Relaxed structures: Zn0.375Cd0.625Se/Zn0.5625Cd0.4375S0.75Se0.1875Te0.0625 on InP(001)

Each layer is strained to the substrate's lattice, and an alloy is one quasirandom cell.

Bulk Zn0.5625Cd0.4375S0.75Se0.1875Te0.0625, strained in its (001) plane (7 Cd, 12 S, 3 Se, 1 Te and 9 Zn atoms), relaxed in r2SCAN+rVV10:
32
Lattice="8.3226 0 0 0 8.3226 0 0 0 10.7414" pbc="T T T"
Cd 4.226 4.092 0.732
Cd 4.204 0.029 0.83
Zn 8.294 0.095 0.797
Zn 8.275 4.016 0.789
S 1.954 0.163 2.001
S 1.979 3.981 2.009
S 6.386 0.026 2.151
S 6.358 4.122 2.168
Cd 2.006 6.248 3.203
Zn 6.331 6.25 3.305
Zn 2.036 2.046 3.35
Zn 6.319 2.059 3.401
S 4.156 1.949 4.471
Se 4.251 6.394 4.589
S 0.037 2.068 4.659
Se 8.251 6.268 4.798
Cd 4.047 4.081 5.847
Zn 0.101 4.06 5.928
Zn 4.188 0.135 5.97
Zn 8.313 0.126 6.021
S 2.095 0.045 7.162
S 6.246 0.174 7.262
S 1.972 4.126 7.289
Te 6.315 4.064 7.407
Cd 2.054 6.286 8.644
Zn 6.267 1.919 8.838
Cd 2.014 2.04 8.758
Cd 6.231 6.458 8.778
S 4.252 2.019 10.012
S 8.197 2.028 10.197
S 4.111 6.258 10.151
Se 0.022 6.246 10.344

A superlattice of the two layers (25 Cd, 18 S, 29 Se, 1 Te and 23 Zn atoms), relaxed in r2SCAN:
96
Lattice="8.3226 0 0 0 8.3226 0 0 0 34.1724" pbc="T T T"
Cd 4.172 0.109 0.754
Zn 8.301 0.152 0.776
Cd 4.183 4.026 0.764
Cd 8.306 4.028 0.84
Se 1.968 0.148 2.229
Se 6.348 0.166 2.265
Se 2.105 4.031 2.388
Se 6.222 4.027 2.43
Cd 2.041 6.299 3.732
Cd 6.287 6.306 3.744
Zn 2.049 2.041 3.813
Zn 6.275 2.045 3.85
Se 4.154 1.955 5.139
Se 0.01 2.077 5.252
Se 4.16 6.352 5.281
Se 0.007 6.24 5.398
Zn 0.005 0.029 6.667
Zn 4.16 0.028 6.663
Zn 0.009 4.128 6.681
Cd 4.164 4.115 6.679
Se 2.083 0.014 8.007
Se 6.243 0.014 8.003
Se 1.967 4.161 8.147
Se 6.366 4.16 8.143
Cd 2.044 2.035 9.69
Cd 6.285 2.035 9.691
Cd 2.044 6.302 9.697
Cd 6.286 6.301 9.699
Se 4.162 2.073 11.234
Se 0.004 1.95 11.348
Se 4.162 6.25 11.273
Se 0.005 6.383 11.39
Cd 0.01 4.147 12.796
Zn 0.007 0.032 12.867
Cd 4.154 0.023 12.886
Cd 4.153 4.139 12.857
Se 6.367 0.084 14.344
Se 1.955 0.09 14.368
Se 2.054 4.068 14.449
Se 6.268 4.076 14.42
Zn 6.301 2.063 15.807
Zn 1.998 2.06 15.855
Cd 2 6.262 15.911
Cd 6.328 6.261 15.89
Se 4.173 2.053 17.065
Se 8.286 2.092 17.3
Se 4.171 6.242 17.381
Se 8.318 6.224 17.613
Cd 4.228 0.101 18.825
Zn 8.297 0.091 18.771
Cd 4.208 4.039 18.802
Zn 8.301 4.058 18.844
S 1.96 0.177 20.005
S 1.979 3.994 20.099
S 6.404 0.054 20.165
S 6.364 4.112 20.214
Cd 2.019 6.286 21.259
Zn 6.331 6.265 21.334
Zn 2.022 2.036 21.401
Zn 6.326 2.059 21.451
S 4.156 1.946 22.525
Se 4.266 6.401 22.643
S 0.036 2.063 22.725
Se 8.249 6.278 22.841
Cd 4.061 4.082 23.904
Zn 4.192 0.135 24.032
Zn 0.106 4.068 23.981
Zn 8.309 0.123 24.09
S 2.096 0.044 25.233
S 6.244 0.172 25.345
S 1.979 4.127 25.348
Te 6.326 4.061 25.481
Cd 2.054 6.282 26.719
Cd 2.015 2.042 26.829
Zn 6.268 1.918 26.925
Cd 6.233 6.454 26.865
S 4.248 2.021 28.108
S 4.107 6.247 28.235
S 8.203 2.009 28.294
Se 0.028 6.255 28.431
Zn 8.279 4.016 29.604
Cd 4.223 4.093 29.584
Cd 4.175 0.019 29.655
Zn 8.299 0.086 29.667
S 1.959 3.972 30.847
S 1.959 0.128 30.903
S 6.354 0 30.994
S 6.379 4.12 30.995
Cd 1.99 6.197 32.111
Zn 6.301 2.049 32.219
Zn 2.024 2.057 32.209
Zn 6.329 6.229 32.164
S 4.161 2.074 33.306
S 8.321 1.986 33.495
Se 4.258 6.223 33.473
Se 8.223 6.332 33.706
